Relaxed structures: I4/mcm FeSn2(110) on P-31m PbSb2O6(11-20)

1 cell of FeSn2(110) on 1 of PbSb2O6(11-20), with [001] along [0001]; the film is strained by +1.0% and −0.7% in the plane and −0.1% along its normal. The learned potential PET-MAD placed the film on the substrate, for up to three pairs of terminations. DFT then relaxed up to 6 Å on each side of the interface, with the rest of the substrate held and the rest of the film rigid, and the same atoms of each slab alone.

The interface (12 Fe, 42 O, 7 Pb, 14 Sb and 24 Sn atoms), relaxed in r2SCAN+rVV10:
99
Lattice="5.35 0 0 0 9.2028 0 0 0 44.8" pbc="T T F"
O 1.785 1.717 6.613
O 1.784 7.479 6.614
O 1.298 4.598 7.163
Pb 0.466 9.198 7.444
Sb 2.427 3.071 7.73
Sb 2.428 6.126 7.73
O 3.711 4.598 7.941
O 3.759 1.905 8.708
O 3.759 7.292 8.707
O 1.495 2.875 9.455
O 1.492 6.325 9.453
O 1.617 9.201 9.612
Sb 2.703 1.546 10.346
Pb 5.281 4.601 10.321
Sb 2.702 7.654 10.344
O 3.78 9.201 10.982
O 3.801 2.847 11.387
O 3.798 6.353 11.387
O 1.569 1.746 12.003
O 1.569 7.457 12.003
O 1.569 4.601 12.37
Pb 0 0 13.011
Sb 2.675 3.068 13.011
Sb 2.675 6.135 13.011
O 3.781 4.601 13.652
O 3.781 1.746 14.019
O 3.781 7.457 14.019
O 1.569 2.856 14.659
O 1.569 6.347 14.659
O 1.569 0 15.027
Sb 2.675 1.534 15.667
Pb 0 4.601 15.667
Sb 2.675 7.669 15.667
O 3.781 0 16.308
O 3.781 2.856 16.675
O 3.781 6.347 16.675
O 1.569 1.746 17.316
O 1.569 7.457 17.316
O 1.569 4.601 17.683
Pb 0 0 18.324
Sb 2.675 3.068 18.324
Sb 2.675 6.135 18.324
O 3.781 4.601 18.965
O 3.757 1.74 19.335
O 3.757 7.463 19.336
O 1.542 2.865 19.947
O 1.542 6.337 19.947
O 1.53 0 20.31
Sb 2.622 1.532 20.966
Pb 5.297 4.601 21.007
Sb 2.623 7.67 20.967
O 3.721 0 21.645
O 3.724 2.868 21.935
O 3.724 6.334 21.936
O 1.506 1.769 22.585
O 1.506 7.432 22.585
O 1.667 4.601 23.58
Pb 0.309 9.201 23.604
Sb 2.904 2.947 23.756
Sb 2.904 6.255 23.758
O 4.229 4.601 23.899
O 0.231 2.4 25.356
Sn 0.289 4.601 25.402
O 0.23 6.801 25.359
Sn 2.864 0.002 25.779
Fe 4.23 2.183 26.749
Fe 4.224 7.022 26.748
Fe 1.57 2.199 26.764
Fe 1.575 7.006 26.761
Sn 2.955 4.601 27.319
Sn 0.221 0 27.639
Sn 2.903 1.459 29.038
Sn 0.228 3.128 29.016
Sn 0.228 6.076 29.014
Sn 2.903 7.743 29.039
Sn 2.906 4.601 30.441
Sn 0.23 -0.001 30.561
Fe 1.565 2.3 31.335
Fe 4.24 2.3 31.335
Fe 1.565 6.902 31.335
Fe 4.24 6.902 31.335
Sn 2.903 0 32.158
Sn 0.228 4.601 32.158
Sn 0.228 1.483 33.649
Sn 2.903 3.118 33.649
Sn 2.903 6.084 33.649
Sn 0.228 7.72 33.649
Sn 2.903 0 35.141
Sn 0.228 4.601 35.141
Fe 1.565 2.3 35.963
Fe 4.24 2.3 35.963
Fe 1.565 6.902 35.963
Fe 4.24 6.902 35.963
Sn 0.228 0 36.786
Sn 2.903 4.601 36.786
Sn 2.903 1.483 38.277
Sn 0.228 3.118 38.277
Sn 0.228 6.084 38.277
Sn 2.903 7.72 38.277

The slab of P-31m PbSb2O6(11-20) alone (42 O, 7 Pb and 14 Sb atoms), relaxed in r2SCAN+rVV10:
63
Lattice="5.35 0 0 0 9.2028 0 0 0 32" pbc="T T F"
O 1.785 1.717 6.943
O 1.784 7.479 6.944
O 1.298 4.598 7.493
Pb 0.466 9.198 7.774
Sb 2.427 3.071 8.06
Sb 2.428 6.126 8.06
O 3.711 4.598 8.271
O 3.759 1.905 9.038
O 3.759 7.292 9.037
O 1.495 2.875 9.785
O 1.492 6.325 9.783
O 1.617 9.201 9.942
Sb 2.703 1.546 10.676
Pb 5.281 4.601 10.651
Sb 2.702 7.654 10.674
O 3.78 9.201 11.312
O 3.801 2.847 11.717
O 3.798 6.353 11.717
O 1.569 1.746 12.333
O 1.569 7.457 12.333
O 1.569 4.601 12.7
Pb 0 0 13.341
Sb 2.675 3.068 13.341
Sb 2.675 6.135 13.341
O 3.781 4.601 13.982
O 3.781 1.746 14.349
O 3.781 7.457 14.349
O 1.569 2.856 14.989
O 1.569 6.347 14.989
O 1.569 0 15.357
Sb 2.675 1.534 15.997
Pb 0 4.601 15.997
Sb 2.675 7.669 15.997
O 3.781 0 16.638
O 3.781 2.856 17.005
O 3.781 6.347 17.005
O 1.569 1.746 17.646
O 1.569 7.457 17.646
O 1.569 4.601 18.013
Pb 0 0 18.654
Sb 2.675 3.068 18.654
Sb 2.675 6.135 18.654
O 3.781 4.601 19.295
O 3.709 1.694 19.672
O 3.71 7.509 19.672
O 1.525 2.866 20.269
O 1.525 6.338 20.269
O 1.491 0.002 20.709
Sb 2.582 1.547 21.321
Sb 2.583 7.659 21.32
Pb 0.054 4.602 21.369
O 3.65 0.002 22.073
O 3.806 2.871 22.198
O 3.806 6.334 22.196
O 1.537 1.933 22.953
O 1.538 7.275 22.953
O 1.596 4.604 23.73
Sb 2.882 3.08 23.92
Sb 2.882 6.127 23.919
Pb 4.802 0.004 24.199
O 4.022 4.604 24.451
O 3.518 1.725 25.029
O 3.52 7.483 25.027

The strained slab of I4/mcm FeSn2(110) alone (12 Fe and 24 Sn atoms), relaxed in r2SCAN+rVV10:
36
Lattice="5.35 0 0 0 9.2028 0 0 0 25.6" pbc="T T F"
Sn 2.55 0.006 6.555
Sn 5.225 4.607 6.556
Fe 1.21 2.306 7.532
Fe 3.89 2.306 7.532
Fe 1.216 6.907 7.532
Fe 3.885 6.907 7.532
Sn 5.225 0.005 7.969
Sn 2.55 4.606 7.97
Sn 2.55 1.47 9.759
Sn 5.226 3.143 9.76
Sn 5.226 6.071 9.759
Sn 2.55 7.744 9.76
Sn 5.226 0.005 11.12
Sn 2.551 4.607 11.12
Fe 1.214 2.306 12.054
Fe 3.889 2.306 12.054
Fe 1.214 6.907 12.054
Fe 3.889 6.907 12.054
Sn 2.551 0.005 12.877
Sn 5.226 4.607 12.877
Sn 5.226 1.488 14.368
Sn 2.551 3.124 14.368
Sn 2.551 6.09 14.368
Sn 5.226 7.725 14.368
Sn 2.551 0.005 15.86
Sn 5.226 4.607 15.86
Fe 1.214 2.306 16.682
Fe 3.889 2.306 16.682
Fe 1.214 6.907 16.682
Fe 3.889 6.907 16.682
Sn 5.226 0.005 17.505
Sn 2.551 4.607 17.505
Sn 2.551 1.488 18.996
Sn 5.226 3.124 18.996
Sn 5.226 6.09 18.996
Sn 2.551 7.725 18.996
